Relaxed point defects in PAsB2 (Pna21)

Each is one defect in a periodic cell, named by the atoms that it adds and removes. Nearby atoms may have rearranged, and its site needn't be the most stable one. Unless it was free, the lattice is the bulk crystal's, which may come from another functional.

One interstitial H atom (As16B32HP16, charge +1), loosely relaxed in r2SCAN:
65
Lattice="-5.672 -6.554 5.4335 5.672 -6.554 5.4335 -5.672 6.554 5.4335" pbc="T T T"
B 0.544 -2.389 2.073
P -0.435 -0.81 2.703
B -3.197 -2.506 4.667
B -0.405 -0.756 4.68
B -3.349 -5.666 4.79
B 2.322 -5.671 4.792
B -0.509 -4.143 4.791
B -3.35 0.885 4.794
As -5.168 -2.489 5.174
P -5.201 -5.743 5.421
P 0.472 -5.713 5.427
P -2.358 -4.096 5.423
P 3.286 -4.09 5.422
As 0.505 -2.451 5.429
As -2.325 -0.8 5.43
P -5.204 0.825 5.419
P -2.371 2.466 5.419
As -5.167 4.096 5.428
H -5.322 -1.732 6.621
B -5.23 -5.782 7.397
B 0.44 -5.766 7.396
B -2.393 -4.035 7.401
B 3.262 -4.028 7.399
B -5.238 0.77 7.408
B -2.41 2.524 7.396
B 0.543 -8.938 7.509
B -2.304 -7.42 7.504
B 3.385 -7.412 7.508
B 0.543 -2.388 7.507
B -2.289 -0.86 7.51
B -5.112 -2.396 7.683
P -3.276 -8.999 8.136
P 2.414 -8.996 8.117
P -0.448 -7.345 8.099
As -3.31 -5.727 8.148
As 2.359 -5.728 8.148
As -6.166 -4.1 8.142
As -0.469 -4.079 8.149
P -0.433 -0.812 8.137
As -3.312 0.825 8.147
As -6.144 2.475 8.145
P -3.233 -2.444 8.158
P -6.137 -0.77 8.212
B -3.247 -9.061 10.113
B -0.425 -7.286 10.063
B -8.918 -2.508 10.116
B -3.233 -2.505 10.134
B -0.407 -0.764 10.114
B -0.545 -10.752 10.218
B -3.343 -5.671 10.227
B -6.183 -4.143 10.231
B -0.515 -4.149 10.228
B -6.087 -0.742 10.167
As -2.329 -7.371 10.862
P -5.199 -5.729 10.851
P -2.365 -4.096 10.86
As -5.162 -2.453 10.868
As -8.017 -0.809 10.865
As -2.327 -0.803 10.865
B -5.229 -5.789 12.828
B -2.395 -4.036 12.834
B -2.291 -7.427 12.949
P -3.278 -9 13.574
As -3.31 -5.728 13.579
As -6.152 -4.095 13.557

One interstitial H atom (As16B32HP16, charge -1), loosely relaxed in r2SCAN:
65
Lattice="-5.672 -6.554 5.4335 5.672 -6.554 5.4335 -5.672 6.554 5.4335" pbc="T T T"
B 0.528 -2.416 2.1
P -0.439 -0.833 2.733
B -3.251 -2.513 4.705
B -0.41 -0.765 4.712
B -3.36 -5.679 4.827
B 2.325 -5.681 4.822
B -0.525 -4.144 4.785
B -3.312 0.875 4.822
P 0.454 -5.728 5.381
P -5.193 0.822 5.43
P -5.216 -5.732 5.453
P -2.375 -4.095 5.456
P 3.298 -4.102 5.461
As -5.174 -2.455 5.452
As 0.498 -2.462 5.456
As -2.333 -0.819 5.46
P -2.367 2.451 5.452
As -5.173 4.088 5.453
H -1.25 -5.744 6.67
B -0.119 -5.781 7.198
B -5.253 -5.791 7.434
B -2.453 -3.998 7.439
B 3.281 -4.05 7.441
B -5.247 0.763 7.416
B -2.401 2.506 7.43
B 0.536 -8.947 7.533
B -5.143 -2.383 7.53
B 0.538 -2.393 7.537
B -2.295 -0.875 7.54
B -2.358 -7.49 7.551
B 3.395 -7.43 7.553
P -6.134 -0.821 8.144
P -3.313 -9.051 8.171
P 2.393 -9 8.159
P -0.497 -7.408 8.157
As -3.331 -5.741 8.171
As 2.374 -5.746 8.193
As -6.152 -4.081 8.173
As -0.522 -4.049 8.173
P -3.309 -2.426 8.165
P -0.444 -0.815 8.168
As -3.31 0.813 8.17
As -6.172 2.463 8.152
B -3.253 -9.08 10.15
B -0.414 -7.311 10.132
B -8.924 -2.527 10.137
B -3.252 -2.508 10.145
B -6.099 -0.768 10.11
B -0.417 -0.764 10.149
B -0.519 -4.156 10.249
B -0.523 -10.707 10.257
B -3.364 -5.678 10.25
B -6.188 -4.15 10.253
As -2.341 -7.371 10.883
P -5.216 -5.732 10.881
P -2.379 -4.1 10.875
As -5.174 -2.454 10.886
As -8.021 -0.831 10.895
As -2.336 -0.818 10.904
B -5.248 -5.79 12.862
B -2.421 -4.041 12.853
B -2.314 -7.434 12.963
P -3.28 -9.023 13.594
As -3.324 -5.739 13.607
As -6.151 -4.094 13.609

One interstitial H atom (As16B32HP16, atomic moments summing to 0.6 μB), loosely relaxed in r2SCAN:
65
Lattice="-5.672 -6.554 5.4335 5.672 -6.554 5.4335 -5.672 6.554 5.4335" pbc="T T T"
B 0.507 -2.41 2.097
P -0.447 -0.818 2.734
B -3.252 -2.516 4.707
B -0.415 -0.763 4.711
B -3.361 -5.678 4.828
B 2.332 -5.68 4.807
B -0.519 -4.148 4.791
B -3.344 0.875 4.825
P -5.218 -5.734 5.449
P 0.474 -5.729 5.379
P 3.296 -4.1 5.442
P -5.215 0.82 5.436
P -2.376 2.458 5.448
P -2.374 -4.097 5.455
As -5.18 -2.461 5.451
As 0.493 -2.46 5.454
As -2.338 -0.824 5.454
As -5.179 4.093 5.453
H -1.152 -5.752 6.731
B -0.024 -5.785 7.236
B -5.247 -5.791 7.427
B -2.437 -4.002 7.44
B 3.255 -4.033 7.416
B -5.248 0.763 7.417
B -2.417 2.512 7.424
B 0.534 -8.961 7.531
B 3.364 -7.435 7.528
B -5.165 -2.391 7.526
B 0.537 -2.385 7.532
B -2.312 -0.881 7.532
B -2.343 -7.485 7.551
P -6.135 -0.818 8.147
P -3.32 -9.037 8.17
P 2.388 -9.014 8.162
P -0.48 -7.421 8.17
As -3.317 -5.74 8.176
As 2.426 -5.731 8.204
As -6.158 -4.099 8.175
As -0.506 -4.039 8.184
P -3.317 -2.442 8.166
P -0.454 -0.818 8.163
As -3.316 0.813 8.16
As -6.173 2.457 8.155
B -3.26 -9.075 10.144
B -0.419 -7.32 10.14
B -8.926 -2.519 10.138
B -3.259 -2.512 10.142
B -6.092 -0.766 10.115
B -0.418 -0.765 10.142
B -0.522 -10.707 10.251
B -3.363 -5.678 10.253
B -6.193 -4.155 10.253
B -0.522 -4.15 10.254
As -2.348 -7.372 10.883
P -5.219 -5.733 10.883
P -2.384 -4.098 10.877
As -5.181 -2.458 10.884
As -8.017 -0.826 10.893
As -2.34 -0.819 10.883
B -5.26 -5.79 12.862
B -2.421 -4.045 12.854
B -2.314 -7.424 12.962
P -3.282 -9.005 13.595
As -3.332 -5.737 13.61
As -6.161 -4.094 13.603
